Relaxed crystal structures

UPd2Pb (Fm-3m), relaxed in PBE:
{"group": "Fm-3m", "cell": {"a": 6.94}, "sites": [["U", "4a", 0, 0, 0], ["Pb", "4b", 0.5, 0.5, 0.5], ["Pd", "8c", 0.25, 0.25, 0.25]]}

LaUIr2 (R-3m), relaxed in PBE:
{"group": "R-3m", "cell": {"a": 4.501, "c": 16.112}, "sites": [["U", "3a", 0, 0, 0], ["La", "3b", 0, 0, 0.5], ["Ir", "6c", 0, 0, 0.2854]]}

ThUOs2 (R-3m), relaxed in PBE:
{"group": "R-3m", "cell": {"a": 4.442, "c": 15.716}, "sites": [["U", "3a", 0, 0, 0], ["Th", "3b", 0, 0, 0.5], ["Os", "6c", 0, 0, 0.285]]}

CaUIr2 (R-3m), relaxed in PBE:
{"group": "R-3m", "cell": {"a": 4.53, "c": 15.023}, "sites": [["U", "3a", 0, 0, 0], ["Ca", "3b", 0, 0, 0.5], ["Ir", "6c", 0, 0, 0.288]]}
